Relaxed structures from a DFT study of an As dangling bond (backed by one As, one Ga and one In) near the interface of Al2O3 on As-terminated In0.5Ga0.5As(001)

They can include metastable forms and reference structures, such as a clean host or a free molecule. Learned potentials proposed many of the starting structures, and made any amorphous part.

A reaction's end (Al58As56Ga24H5In24O82, net moment 1 μB), relaxed in HSE06:
249
Lattice="11.849 0 0 0 11.7451 0 -0.5169 -0.4714 31.2563" pbc="T T T"
As 1.056 0.87 0.196
As 4.118 4.72 0.189
As 7.912 2.109 0.254
As 8.025 7.691 0.277
As 10.597 4.821 0.373
H 5.217 5.746 0.42
As 0.597 6.504 0.49
As 3.401 9.312 0.61
As 9.411 9.653 0.675
In 11.723 2.763 1.575
In 5.715 8.674 1.551
Ga 2.644 11.436 1.604
Ga 8.426 0.02 1.735
In 5.66 2.933 1.67
Ga 2.568 5.709 1.872
Ga 8.936 5.886 1.853
In 11.542 8.602 1.884
As 4.08 1.281 3.013
As 10.037 1.352 3.098
As 7.324 4.381 3.118
As 4.13 7.165 3.179
As 7.201 10.134 3.191
As 1.377 4.101 3.28
As 1.32 10.106 3.259
As 10.068 7.226 3.522
Ga 8.647 2.81 4.577
In 5.622 11.644 4.646
Ga 2.805 2.702 4.668
In 5.67 5.704 4.693
Ga 2.746 8.626 4.654
In 11.552 11.596 4.661
In 11.687 5.617 4.777
Ga 8.606 8.725 4.769
As 1.375 1.275 6.121
As 7.286 1.338 6.081
As 4.08 10.129 6.131
As 4.13 4.183 6.158
As 9.989 4.206 6.158
As 1.407 7.17 6.163
As 7.236 7.21 6.167
As 10.004 10.159 6.194
Ga 8.636 -0.109 7.605
In 5.728 2.755 7.644
In 11.639 2.758 7.602
Ga 2.757 5.685 7.6
Ga 8.637 5.734 7.603
In 11.628 8.641 7.618
In 5.671 8.689 7.646
Ga 2.723 11.57 7.623
As 4.114 1.284 9.097
As 10.032 1.31 9.071
As 1.37 4.251 9.068
As 7.29 4.273 9.096
As 4.098 7.157 9.07
As 10.012 7.185 9.085
As 1.37 10.108 9.099
As 7.292 10.164 9.085
Ga 2.75 2.79 10.53
Ga 8.692 2.803 10.521
In 11.596 5.692 10.548
Ga 2.735 8.603 10.546
In 5.724 -0.146 10.608
In 11.625 -0.15 10.555
In 5.671 5.722 10.58
Ga 8.659 8.692 10.557
As 1.355 1.368 11.992
As 7.335 1.391 12.022
As 10.052 4.192 12.047
As 1.332 7.153 12.01
As 7.27 7.212 12.01
As 4.155 10.035 11.992
As 10.05 10.146 12.044
As 4.101 4.223 12.058
Ga 2.771 -0.166 13.306
Ga 8.631 5.697 13.403
Ga 8.737 -0.032 13.484
Ga 2.652 5.658 13.489
In -0.212 8.645 13.513
In -0.189 2.78 13.604
In 5.771 2.829 13.563
In 5.724 8.63 13.601
As 4.12 1.238 14.798
As 1.405 10.239 14.819
As 3.99 7.105 14.941
As 9.949 7.127 14.869
As 7.381 10.262 14.892
As 10.112 1.328 15.146
As 1.363 4.237 15.143
As 7.295 4.407 15.059
Ga 8.761 8.77 16.305
Ga 2.833 8.855 16.279
In 5.607 -0.205 16.379
Ga 2.763 2.517 16.422
Ga 8.689 2.923 16.472
In 11.508 5.783 16.479
In -0.096 -0.236 16.616
In 5.502 5.712 16.582
As 0.723 7.976 17.488
As 6.561 7.968 17.51
H 8.423 0.314 17.731
As 2.121 0.56 17.791
As 7.315 1.351 17.771
As 4.564 3.498 17.756
As 10.622 9.464 17.904
As 4.662 9.591 17.862
As 9.995 4.5 18.243
H 1.039 7.678 18.938
Al 3.027 3.955 19.457
O 9.623 -0.228 19.74
O 1.429 4.669 19.758
O 6.898 5.911 19.827
Al -0.145 3.752 19.861
Al 6.933 7.855 19.905
O 0.016 1.967 19.971
Al 8.651 5.722 19.976
Al 1.584 1.052 20.095
Al 7.49 1.746 20.2
O 6.963 9.631 20.175
O 4.553 0.363 20.313
O 8.793 7.496 20.4
Al 10.423 1.056 20.509
O 9.156 2.341 20.522
Al 8.358 10.679 20.517
O 3.846 5.171 20.565
Al 5.658 10.836 20.63
O 2.768 2.496 20.664
O 6.124 2.797 20.713
Al 4.526 1.97 20.77
Al 5.498 5.761 20.883
O 7.153 0.172 20.959
Al 2.156 5.847 21.053
O 5.475 7.527 21.088
O 1.145 -0.115 21.3
O 2.661 7.527 21.412
O 11.162 3.891 21.575
O 8.767 4.967 21.6
O 0.422 6.399 21.607
Al 9.858 8.259 21.665
O -0.293 8.898 21.869
O 9.15 9.885 21.882
Al 9.369 3.332 22.012
Al 4.166 8.335 22.01
O 4.771 10.05 22.018
O 10.518 0.738 22.282
O 6.272 5.137 22.404
Al 1.108 7.864 22.394
Al 0.656 10.415 22.4
O 4.443 2.669 22.5
Al 6.213 3.335 22.463
O 2.005 4.754 22.499
Al 0.208 4.991 22.625
O 7.829 2.562 22.651
Al 2.732 3.189 22.745
Al 7.958 5.898 22.921
O 9.291 7.179 22.987
O 1.953 9.407 23.028
Al 9.749 10.845 23.241
O 1.258 2.412 23.318
Al 11.434 1.812 23.36
Al 4.84 10.994 23.581
O 10.143 2.998 23.661
O 4.131 7.738 23.712
O 5.934 0.768 23.753
O 11.418 10.752 23.85
O 8.506 0.038 24.039
Al 7.514 1.5 24.031
O 3.582 0.534 24.101
O 1.27 7.305 24.092
O 7.112 7.038 24.245
O 6.154 3.172 24.314
O -0.379 5.174 24.313
Al 4.674 1.96 24.426
O 8.36 4.858 24.382
O 6.171 10.028 24.379
O 9.058 9.447 24.522
O 3.25 3.307 24.604
Al 8.821 7.727 24.623
Al 2.612 8.59 24.554
Al 5.413 7.198 24.782
O 3.807 9.986 24.834
Al 9.996 4.27 24.896
O -0.017 1.397 25.043
Al 7.741 10.471 24.989
Al 6.713 4.663 25.092
Al 1.539 2.393 25.208
O 5.137 5.492 25.249
Al 0.863 6.07 25.309
Al -0.131 -0.292 25.468
Al 3.054 -0.276 25.641
O 7.932 1.675 25.828
Al 3.631 4.627 25.785
O 1.41 10.733 25.848
O 2.52 5.919 25.932
O 9.592 7.008 25.965
Al 5.343 9.865 25.992
O 1.021 3.719 26.215
O 2.49 1.316 26.269
O 4.973 1.998 26.25
O 5.351 8.105 26.308
O 2.293 8.45 26.316
O 9.897 3.44 26.448
O 10.354 0.025 26.574
O 7.115 10.272 26.613
Al 9.559 1.637 26.657
O 6.847 4.127 26.742
Al 6.587 2.365 26.752
O 0.345 6.704 26.889
O 4.427 11.128 26.87
Al 10.656 7.571 27.203
O 11.225 9.262 27.203
Al 1.199 9.596 27.279
O 3.551 3.89 27.433
Al 3.534 2.074 27.502
Al 2.181 7.003 27.458
Al 1.134 3.696 27.954
Al 5.236 7.64 28.04
Al 10.69 10.736 28.166
O 0.59 11.205 28.242
Al 9.715 3.741 28.289
Al 6.787 4.873 28.339
O 3.855 6.559 28.255
Al 7.7 10.076 28.285
O 9.383 1.987 28.41
O 6.908 2.074 28.426
O 6.618 6.606 28.406
O 8.395 8.523 28.432
O 1.893 2.183 28.586
O 1.779 8.495 28.647
Al 4.773 11.261 28.63
O -0.469 4.137 28.66
O 8.498 4.96 28.738
O 1.711 5.319 28.693
O 9.029 11.197 28.701
O 10.381 6.808 28.808
O 4.73 9.172 28.775
O 4.464 1.38 28.878
Al 3.646 4.915 28.959
O 6.539 11.224 29.022
Al 8.46 6.901 29.074
Al 8.004 0.856 29.206
O 5.446 4.143 29.219
O 3.038 11.068 29.218
Al 1.624 0.502 29.275
Al -0.062 5.758 29.319
Al 3.097 9.298 29.569
Al 5.672 2.393 29.685
H -0.2 9.136 29.801
O 10.949 9.802 29.86
H 11.285 10.474 30.537

A reaction's end (Al58As56Ga24H5In24O82, net moment 1 μB), relaxed in HSE06:
249
Lattice="11.849 0 0 0 11.7451 0 -0.5169 -0.4714 31.2563" pbc="T T T"
H 0.22 0.075 0.093
As 7.912 2.106 0.246
As 4.128 4.732 0.191
As 1.299 1.113 0.3
As 8.075 7.737 0.251
As 10.604 4.859 0.362
H 5.232 5.756 0.403
As 0.613 6.53 0.439
As 9.533 9.717 0.472
As 3.436 9.332 0.627
In 5.774 8.683 1.522
Ga 8.481 -0.008 1.67
In 11.663 2.883 1.7
In 5.706 2.967 1.659
Ga 2.763 11.428 1.705
Ga 2.581 5.757 1.846
Ga 8.957 5.944 1.841
In 11.56 8.639 1.814
As 4.143 1.328 3.044
As 10.038 1.343 3.101
As 7.356 4.422 3.113
As 4.161 7.193 3.161
As 7.242 10.157 3.162
As 1.421 4.169 3.308
As 1.325 10.121 3.251
As 10.11 7.282 3.494
Ga 8.666 2.843 4.571
Ga 2.779 8.65 4.641
In 5.684 11.654 4.644
Ga 2.83 2.733 4.685
In 5.692 5.734 4.687
Ga 8.635 8.756 4.748
In 11.58 11.619 4.67
In 11.705 5.68 4.784
As 1.398 1.303 6.124
As 7.319 1.368 6.084
As 10.015 4.239 6.147
As 4.11 10.158 6.117
As 4.16 4.214 6.162
As 1.44 7.212 6.167
As 7.264 7.241 6.154
As 10.025 10.183 6.193
Ga 8.663 -0.084 7.608
In 5.752 2.778 7.647
In 11.656 2.788 7.6
Ga 2.779 5.713 7.601
Ga 8.656 5.76 7.596
In 5.694 8.712 7.638
In 11.649 8.671 7.622
Ga 2.751 11.593 7.619
As 4.136 1.306 9.095
As 10.056 1.336 9.072
As 1.39 4.276 9.065
As 7.313 4.298 9.094
As 4.123 7.183 9.068
As 10.031 7.207 9.081
As 1.394 10.136 9.099
As 7.312 10.187 9.081
Ga 2.767 2.81 10.529
Ga 8.708 2.824 10.523
In 11.611 5.711 10.547
Ga 2.755 8.624 10.545
In 5.742 -0.128 10.608
In 11.644 -0.128 10.557
In 5.689 5.741 10.581
Ga 8.676 8.711 10.555
As 1.372 1.389 11.993
As 7.35 1.41 12.022
As 10.067 4.212 12.047
As 1.348 7.172 12.006
As 7.288 7.231 12.009
As 4.172 10.053 11.991
As 10.067 10.164 12.042
As 4.117 4.242 12.057
Ga 2.785 -0.151 13.305
Ga 8.643 5.711 13.407
Ga 8.749 -0.018 13.485
Ga 2.662 5.673 13.487
In -0.201 8.658 13.513
In -0.179 2.794 13.606
In 5.781 2.842 13.564
In 5.738 8.644 13.602
As 4.13 1.249 14.799
As 1.417 10.253 14.816
As 4.002 7.118 14.937
As 9.962 7.139 14.872
As 7.393 10.274 14.893
As 10.121 1.341 15.146
As 1.373 4.251 15.143
As 7.304 4.419 15.06
Ga 8.771 8.781 16.309
Ga 2.841 8.864 16.277
In 5.618 -0.194 16.381
Ga 2.769 2.526 16.422
Ga 8.695 2.934 16.478
In 11.513 5.788 16.486
In -0.088 -0.226 16.613
In 5.504 5.719 16.582
As 0.732 7.984 17.486
As 6.569 7.972 17.51
H 8.431 0.322 17.732
As 2.124 0.568 17.792
As 7.321 1.358 17.773
As 4.564 3.508 17.756
As 10.634 9.474 17.906
As 4.671 9.598 17.859
As 9.995 4.495 18.243
H 1.054 7.694 18.937
Al 3.017 3.941 19.459
O 9.604 -0.251 19.747
O 1.417 4.652 19.759
O 6.884 5.898 19.827
Al -0.155 3.731 19.868
Al 6.92 7.84 19.909
O 0.004 1.945 19.976
Al 8.638 5.706 19.976
Al 1.575 1.034 20.103
Al 7.479 1.732 20.208
O 6.946 9.612 20.185
O 4.531 0.348 20.311
O 8.781 7.48 20.397
Al 10.412 1.029 20.516
O 9.149 2.319 20.526
Al 8.338 10.663 20.53
O 3.832 5.156 20.57
Al 5.635 10.818 20.624
O 2.758 2.482 20.665
O 6.109 2.782 20.715
Al 4.513 1.953 20.777
Al 5.485 5.744 20.885
O 7.13 0.157 20.955
Al 2.138 5.83 21.057
O 5.457 7.51 21.088
O 1.135 -0.138 21.305
O 2.639 7.511 21.413
O 11.148 3.877 21.577
O 8.753 4.945 21.597
O 0.403 6.377 21.613
Al 9.839 8.24 21.668
O -0.315 8.879 21.87
O 9.13 9.863 21.89
Al 9.36 3.312 22.015
Al 4.145 8.317 22.009
O 4.741 10.034 22.01
O 10.512 0.702 22.285
O 6.26 5.118 22.404
Al 1.083 7.843 22.401
Al 0.631 10.398 22.41
O 4.43 2.649 22.504
Al 6.201 3.317 22.466
O 1.995 4.74 22.503
O 7.815 2.54 22.648
Al 0.197 4.969 22.635
Al 2.718 3.175 22.75
Al 7.948 5.872 22.922
O 9.267 7.161 22.986
O 1.926 9.386 23.035
O 1.239 2.403 23.313
Al 9.73 10.811 23.259
Al 11.424 1.777 23.365
Al 4.813 10.974 23.575
O 10.133 2.966 23.66
O 4.108 7.719 23.711
O 5.917 0.746 23.757
O 11.396 10.717 23.869
O 8.48 0.013 24.032
Al 7.501 1.48 24.034
O 3.56 0.516 24.101
O 1.238 7.282 24.101
O 6.143 3.155 24.317
O -0.396 5.147 24.322
O 7.095 6.999 24.26
Al 4.658 1.939 24.424
O 8.351 4.829 24.378
O 6.137 9.993 24.362
O 9.022 9.425 24.529
O 3.235 3.286 24.604
Al 8.803 7.703 24.628
Al 2.585 8.568 24.556
Al 5.391 7.181 24.78
O 3.778 9.969 24.832
Al 9.982 4.233 24.899
O -0.01 1.354 25.035
Al 7.702 10.453 24.979
Al 6.697 4.657 25.086
Al 1.521 2.367 25.207
O 5.113 5.474 25.241
Al 0.833 6.051 25.329
Al -0.161 -0.328 25.499
Al 3.026 -0.295 25.643
O 7.923 1.655 25.829
Al 3.611 4.611 25.779
O 2.498 5.9 25.934
O 1.392 10.723 25.885
O 9.597 6.986 25.954
Al 5.308 9.848 25.984
O 4.961 1.973 26.245
O 1.007 3.696 26.215
O 2.477 1.301 26.273
O 5.328 8.088 26.304
O 2.262 8.428 26.312
O 9.884 3.409 26.452
O 10.356 0.018 26.608
O 7.056 10.283 26.597
Al 9.541 1.6 26.69
Al 6.576 2.353 26.734
O 6.83 4.115 26.735
O 0.327 6.667 26.936
O 4.389 11.106 26.873
Al 10.636 7.576 27.203
O 11.215 9.253 27.175
Al 1.17 9.57 27.302
O 3.545 3.869 27.424
Al 3.533 2.06 27.488
Al 2.186 6.991 27.457
Al 1.118 3.676 27.953
Al 5.231 7.623 28.036
O 3.853 6.537 28.246
Al 9.702 3.735 28.283
Al 6.772 4.846 28.338
Al 7.651 10.076 28.263
Al 10.655 10.654 28.286
O 0.572 11.149 28.308
O 9.361 1.992 28.436
O 6.881 2.058 28.41
O 6.598 6.575 28.403
O 8.319 8.508 28.373
O 1.873 2.161 28.586
O 11.367 4.14 28.65
O 1.797 8.46 28.647
Al 4.751 11.245 28.627
O 8.954 11.215 28.636
O 8.478 4.939 28.741
O 1.719 5.286 28.691
O 10.332 6.795 28.789
O 4.718 9.149 28.775
O 4.436 1.367 28.878
Al 3.636 4.897 28.947
Al 8.432 6.899 29.044
O 6.496 11.213 29.035
Al 1.63 0.473 29.228
Al 7.975 0.85 29.192
O 5.428 4.119 29.217
Al -0.065 5.786 29.244
O 3.031 11.05 29.235
Al 3.09 9.276 29.569
Al 5.655 2.373 29.673
O 10.701 9.834 29.874
H -0.372 9.294 30.032
